Relaxed structures: Fm-3m Au(100) on Pm-3m KMgH3(100)

4 cells of Au(100) on 2 of KMgH3(100), with [01-1] along [011]; the film is strained by −3.4% and −3.4% in the plane and +5.1% along its normal. The learned potential PET-MAD placed the film on the substrate, for up to three pairs of terminations. DFT then relaxed up to 6 Å on each side of the interface, with the rest of the substrate held and the rest of the film rigid, and the same atoms of each slab alone.

The interface (Au24H30K10Mg10), relaxed in r2SCAN+rVV10:
74
Lattice="3.9735 3.9735 0 -3.9735 3.9735 0 0 0 48" pbc="T T F"
H 1.977 1.982 7.414
K -0.002 7.941 7.475
Mg -1.986 5.955 9.29
H -0.066 1.938 9.441
H -2.037 3.908 9.445
H 2.034 4.033 9.443
H 0.061 6.008 9.442
Mg 1.986 5.956 9.654
H 1.984 1.985 11.395
K -0.003 3.971 11.391
K 0 7.946 11.429
H 1.984 5.961 11.512
Mg -1.987 1.987 13.424
H 0 1.987 13.424
Mg 1.987 1.987 13.424
H -1.987 3.974 13.424
H 1.987 3.973 13.424
H 0 5.96 13.424
K 0 0 15.41
H -1.987 1.987 15.41
H 1.987 1.987 15.41
K 0 3.974 15.41
Mg -1.987 1.987 17.397
H 0 1.987 17.397
Mg 1.987 1.987 17.397
H -1.987 3.974 17.397
H 1.987 3.973 17.397
H 0 5.96 17.397
K 0 0 19.384
H -1.987 1.987 19.384
H 1.987 1.987 19.384
K 0 3.974 19.384
Mg -1.987 1.987 21.37
H 0 1.987 21.37
Mg 1.987 1.987 21.37
H -1.987 3.974 21.37
H 1.987 3.973 21.37
H 0 5.96 21.37
H 1.987 1.988 23.315
K 0.001 0.001 23.405
H -1.987 1.988 23.389
K -0.001 3.975 23.352
Mg 1.985 1.99 25.207
Mg -1.986 1.987 25.414
H 0.028 2.023 25.353
H 1.952 3.947 25.354
H -1.955 4.003 25.354
H -0.029 5.931 25.354
K -0.008 3.983 27.178
H -1.971 1.972 27.625
Au -1.967 1.972 29.348
Au -1.944 5.915 29.744
Au 0.017 7.926 29.732
Au 0.051 3.926 30.021
Au 0.017 1.914 31.914
Au -1.976 3.908 31.902
Au 2.056 3.948 31.918
Au 0.064 5.946 31.905
Au 0.039 3.928 34.046
Au -1.946 5.912 34.029
Au 2.025 5.916 34.06
Au 0.04 7.901 34.067
Au 0.038 1.94 36.188
Au -1.948 3.927 36.188
Au 2.025 3.926 36.188
Au 0.038 5.913 36.188
Au 0.034 3.92 38.363
Au -1.953 5.907 38.363
Au 2.02 5.907 38.363
Au 0.033 7.894 38.363
Au 0.034 1.934 40.537
Au -1.952 3.921 40.537
Au 2.021 3.921 40.537
Au 0.034 5.907 40.537

The strained slab of Fm-3m Au(100) alone (Au24), relaxed in r2SCAN+rVV10:
24
Lattice="3.9735 3.9735 0 -3.9735 3.9735 0 0 0 24" pbc="T T F"
Au 0.037 3.927 6.671
Au -1.95 5.914 6.671
Au 2.022 5.916 6.671
Au 0.035 7.902 6.671
Au 0.035 1.941 8.796
Au -1.952 3.928 8.796
Au 2.022 3.928 8.796
Au 0.035 5.915 8.796
Au 0.034 3.928 10.939
Au -1.952 5.914 10.939
Au 2.021 5.915 10.939
Au 0.034 7.901 10.938
Au 0.033 1.94 13.077
Au -1.953 3.927 13.077
Au 2.02 3.927 13.077
Au 0.033 5.914 13.077
Au 0.029 3.921 15.252
Au -1.958 5.907 15.252
Au 2.015 5.907 15.252
Au 0.029 7.894 15.252
Au 0.03 1.934 17.426
Au -1.957 3.921 17.426
Au 2.016 3.921 17.426
Au 0.029 5.908 17.426
